Relaxed structures: Im-3m Na(110) on P4/mbm Mo3B2(100)

6 cells of Na(110) on 4 of Mo3B2(100), with [1-10] along [010]; the film is strained by +1.6% and +0.1% in the plane and −0.3% along its normal. The learned potential PET-MAD placed the film on the substrate, for up to three pairs of terminations. DFT then relaxed up to 6 Å on each side of the interface, with the rest of the substrate held and the rest of the film rigid, and the same atoms of each slab alone.

The interface (B32Mo48Na24), relaxed in r2SCAN+rVV10:
104
Lattice="0 6.0104 0 -12.5685 0 0 0 0 35.84" pbc="T T F"
Mo -10.997 0.924 7.133
Mo -7.855 0.924 7.133
Mo -4.713 0.924 7.133
Mo -1.57 0.924 7.133
B -9.427 5.398 7.48
B -6.284 5.398 7.48
B -3.142 5.398 7.48
B 0 5.398 7.48
Mo -12.566 3.009 7.889
Mo -9.424 3.009 7.889
Mo -6.282 3.009 7.889
Mo -3.139 3.009 7.889
B -9.426 0.691 8.71
B -6.284 0.691 8.71
B -3.142 0.691 8.71
B 0 0.691 8.71
Mo -10.997 4.936 9.065
Mo -7.855 4.936 9.065
Mo -4.713 4.936 9.065
Mo -1.571 4.936 9.065
Mo -10.998 1.992 9.888
Mo -7.856 1.992 9.888
Mo -4.714 1.992 9.888
Mo -1.572 1.992 9.888
B -9.427 3.67 10.295
B -6.285 3.67 10.295
B -3.143 3.67 10.295
B -0.001 3.67 10.295
Mo -9.426 6.007 11.003
Mo -6.284 6.007 11.003
Mo -3.142 6.007 11.003
Mo 0 6.007 11.003
B -9.426 2.329 11.63
B -6.284 2.329 11.63
B -3.142 2.329 11.63
B 0 2.329 11.63
Mo -10.997 4.043 12.014
Mo -7.855 4.043 12.014
Mo -4.713 4.043 12.014
Mo -1.571 4.043 12.014
Mo -7.853 1.05 12.902
Mo -4.714 1.049 12.904
Mo -10.996 1.051 12.9
Mo -1.572 1.051 12.9
B -12.567 5.328 13.317
B -9.424 5.328 13.32
B -6.284 5.328 13.323
B -3.142 5.328 13.32
Mo -12.567 3.005 13.968
Mo -9.423 3.005 13.972
Mo -6.284 3.006 13.975
Mo -3.144 3.006 13.972
B -12.567 0.669 14.639
B -9.424 0.668 14.644
B -6.284 0.669 14.649
B -3.143 0.668 14.645
Mo -10.993 4.991 15.037
Mo -7.856 4.992 15.041
Mo -4.712 4.991 15.04
Mo -1.57 4.991 15.034
Mo -10.992 1.909 15.89
Mo -7.856 1.907 15.897
Mo -4.711 1.905 15.897
Mo -1.572 1.907 15.888
B -12.56 3.672 16.232
B -6.287 3.675 16.246
B -3.134 3.677 16.25
B -9.433 3.677 16.253
Mo -12.564 0.007 17.032
Mo -9.429 0.005 17.054
Mo -6.284 0.011 17.057
Mo -3.137 0.011 17.055
B -12.564 2.384 17.512
B -9.433 2.393 17.532
B -6.283 2.395 17.532
B -3.133 2.396 17.537
Mo -11.014 4.023 17.822
Mo -7.861 4.025 17.819
Mo -4.713 4.029 17.807
Mo -1.541 4.027 17.802
Na -11.042 1.244 19.502
Na -7.887 1.284 19.504
Na -4.692 1.297 19.537
Na -1.508 1.266 19.487
Na -3.031 4.387 20.478
Na -6.295 4.416 20.633
Na -9.462 4.349 20.744
Na -0.04 4.359 21.707
Na -10.427 1.389 23.029
Na -6.42 1.491 22.976
Na -2.112 1.451 23.009
Na -4.231 4.5 23.436
Na -8.407 1.526 26.04
Na -4.218 1.526 26.04
Na -0.028 1.526 26.04
Na -10.502 4.531 26.04
Na -6.312 4.531 26.04
Na -2.123 4.531 26.04
Na -10.502 1.53 28.987
Na -6.312 1.53 28.987
Na -2.123 1.53 28.987
Na -8.407 4.535 28.987
Na -4.217 4.535 28.987
Na -0.028 4.535 28.987

The strained slab of Im-3m Na(110) alone (Na24), relaxed in r2SCAN+rVV10:
24
Lattice="0 6.0104 0 -12.5685 0 0 0 0 22.4" pbc="T T F"
Na -12.532 1.574 6.822
Na -8.346 1.579 6.813
Na -4.15 1.572 6.805
Na -10.442 4.585 6.8
Na -6.252 4.582 6.801
Na -2.052 4.583 6.802
Na -10.441 1.563 9.717
Na -6.25 1.566 9.716
Na -2.064 1.573 9.712
Na -12.532 4.575 9.702
Na -8.349 4.563 9.701
Na -4.152 4.576 9.703
Na -12.531 1.557 12.653
Na -8.341 1.557 12.653
Na -4.152 1.557 12.653
Na -10.436 4.562 12.653
Na -6.247 4.562 12.653
Na -2.057 4.562 12.653
Na -10.436 1.561 15.6
Na -6.246 1.561 15.6
Na -2.057 1.561 15.6
Na -12.531 4.566 15.6
Na -8.341 4.566 15.6
Na -4.152 4.566 15.6

The interface (B32Mo48Na24), relaxed in r2SCAN+rVV10:
104
Lattice="0 6.0104 0 -12.5685 0 0 0 0 35.84" pbc="T T F"
Mo -9.43 0.13 6.892
Mo -6.288 0.13 6.892
Mo -3.146 0.13 6.892
Mo -0.004 0.13 6.892
B -9.43 2.267 7.586
B -6.288 2.267 7.586
B -3.146 2.267 7.586
B -0.003 2.267 7.586
Mo -10.995 4.006 7.913
Mo -7.853 4.006 7.913
Mo -4.711 4.006 7.913
Mo -1.569 4.006 7.913
Mo -10.998 0.981 8.742
Mo -7.856 0.981 8.742
Mo -4.714 0.981 8.742
Mo -1.572 0.981 8.742
B -9.428 5.27 9.086
B -6.286 5.27 9.086
B -3.144 5.27 9.086
B -0.001 5.27 9.086
Mo -9.429 2.999 9.814
Mo -6.287 2.999 9.814
Mo -3.144 2.999 9.814
Mo -0.002 2.999 9.814
B -9.426 0.673 10.508
B -6.284 0.673 10.508
B -3.142 0.673 10.508
B 0 0.673 10.508
Mo -10.998 4.98 10.848
Mo -7.856 4.98 10.848
Mo -4.714 4.98 10.848
Mo -1.571 4.98 10.848
Mo -10.997 1.969 11.776
Mo -7.855 1.969 11.776
Mo -4.713 1.969 11.776
Mo -1.571 1.969 11.776
B -9.426 3.682 12.132
B -6.284 3.682 12.132
B -3.142 3.682 12.132
B 0 3.682 12.132
Mo -9.426 0 12.809
Mo -6.284 0 12.809
Mo -3.142 0 12.809
Mo 0 0 12.809
B -9.43 2.333 13.488
B -6.284 2.334 13.48
B -3.138 2.333 13.488
B 0 2.332 13.494
Mo -7.859 4.08 13.842
Mo -4.709 4.08 13.843
Mo -11 4.072 13.854
Mo -1.568 4.072 13.855
Mo -7.857 1.041 14.743
Mo -4.711 1.041 14.743
Mo -10.999 1.031 14.754
Mo -1.569 1.031 14.754
B -9.429 5.357 15.205
B -6.284 5.364 15.181
B -3.139 5.357 15.206
B 0 5.351 15.221
Mo -9.424 3.01 15.785
Mo -6.284 3.012 15.759
Mo -3.144 3.011 15.786
Mo 0.001 3.011 15.802
B -9.412 0.681 16.548
B -6.284 0.69 16.539
B -3.155 0.68 16.549
B 0.001 0.671 16.555
Mo -10.982 4.998 16.937
Mo -7.836 5.002 16.88
Mo -4.732 5.002 16.883
Mo -1.584 4.998 16.938
Mo -10.983 2.01 17.601
Mo -1.583 2.009 17.601
Mo -7.838 2.058 17.612
Mo -4.73 2.057 17.61
B -6.285 3.664 17.927
B -12.567 3.623 18.016
B -9.406 3.646 17.976
B -3.162 3.645 17.979
Na -12.556 0.049 19.61
Na -3.604 5.972 19.647
Na -8.915 5.954 19.661
Na -6.234 3.114 20.427
Na -10.653 3.203 20.379
Na -1.885 3.21 20.376
Na -6.249 0.205 22.871
Na -10.495 0.231 23.02
Na -2.015 0.232 23.015
Na -8.392 3.245 23.26
Na -4.111 3.246 23.275
Na -12.541 3.269 23.361
Na -12.536 0.239 26.203
Na -8.346 0.239 26.203
Na -4.157 0.239 26.203
Na -10.441 3.244 26.203
Na -6.251 3.244 26.203
Na -2.062 3.244 26.203
Na -10.441 0.243 29.15
Na -6.251 0.243 29.15
Na -2.062 0.243 29.15
Na -12.536 3.248 29.15
Na -8.346 3.248 29.15
Na -4.157 3.248 29.15

The interface (B32Mo48Na24), relaxed in r2SCAN+rVV10:
104
Lattice="0 6.0104 0 -12.5685 0 0 0 0 35.84" pbc="T T F"
B -12.567 2.411 7.058
B -9.424 2.411 7.058
B -6.282 2.411 7.058
B -3.14 2.411 7.058
Mo -10.999 3.976 7.365
Mo -7.857 3.976 7.365
Mo -4.715 3.976 7.365
Mo -1.573 3.976 7.365
Mo -10.997 1.036 8.058
Mo -7.855 1.036 8.058
Mo -4.713 1.036 8.058
Mo -1.571 1.036 8.058
B -9.425 5.343 8.472
B -6.283 5.343 8.472
B -3.141 5.343 8.472
B 0.001 5.343 8.472
Mo -9.428 3.031 9.211
Mo -6.286 3.031 9.211
Mo -3.144 3.031 9.211
Mo -0.002 3.031 9.211
B -9.426 0.703 9.773
B -6.284 0.703 9.773
B -3.142 0.703 9.773
B 0 0.703 9.773
Mo -10.996 5.011 10.245
Mo -7.854 5.011 10.245
Mo -4.712 5.011 10.245
Mo -1.569 5.011 10.245
Mo -10.997 1.947 11.154
Mo -7.855 1.947 11.154
Mo -4.713 1.947 11.154
Mo -1.571 1.947 11.154
B -9.426 3.688 11.502
B -6.284 3.688 11.502
B -3.142 3.688 11.502
B 0 3.688 11.502
Mo -9.426 0 12.177
Mo -6.284 0 12.177
Mo -3.142 0 12.177
Mo 0 0 12.177
B -9.427 2.332 12.854
B -6.284 2.331 12.854
B -3.142 2.331 12.854
B 0.001 2.332 12.854
Mo -10.997 4.038 13.219
Mo -7.855 4.033 13.23
Mo -4.713 4.035 13.22
Mo -1.571 4.033 13.23
Mo -10.997 1.035 14.142
Mo -7.855 1.039 14.134
Mo -4.713 1.034 14.14
Mo -1.571 1.039 14.134
B -0.012 5.35 14.494
B -9.414 5.35 14.494
B -6.295 5.35 14.495
B -3.131 5.35 14.495
Mo -9.423 3.02 15.202
Mo -6.29 3.02 15.198
Mo -3.136 3.02 15.198
Mo -0.003 3.02 15.202
B -9.409 0.696 15.875
B -6.303 0.691 15.875
B -3.122 0.691 15.874
B -0.017 0.696 15.875
Mo -10.997 4.986 16.202
Mo -7.853 5.004 16.243
Mo -4.713 4.985 16.205
Mo -1.573 5.004 16.243
Mo -10.997 1.917 17.039
Mo -4.713 1.905 17.023
Mo -7.853 1.921 17.09
Mo -1.573 1.921 17.09
B -9.426 3.778 17.42
B -6.279 3.774 17.417
B -3.147 3.774 17.416
B 0 3.778 17.42
Mo -12.42 5.97 18.153
Mo -9.572 5.97 18.154
Mo -6.132 5.972 18.173
Mo -3.295 5.973 18.173
Na -7.805 3.804 19.63
Na -1.621 3.808 19.63
Na -4.712 3.052 19.745
Na -10.997 3.374 19.746
Na -8.065 0.937 20.711
Na -1.36 0.943 20.706
Na -4.71 5.832 21.526
Na -11.002 1.768 22.896
Na -9.135 4.792 22.939
Na -0.305 4.795 22.938
Na -6.532 2.631 23.147
Na -2.893 2.621 23.15
Na -8.907 2.154 25.968
Na -4.717 2.154 25.968
Na -0.528 2.154 25.968
Na -11.001 5.16 25.968
Na -6.812 5.16 25.968
Na -2.622 5.16 25.968
Na -11.001 2.159 28.915
Na -6.812 2.159 28.915
Na -2.622 2.159 28.915
Na -8.906 5.164 28.915
Na -4.717 5.164 28.915
Na -0.527 5.164 28.915
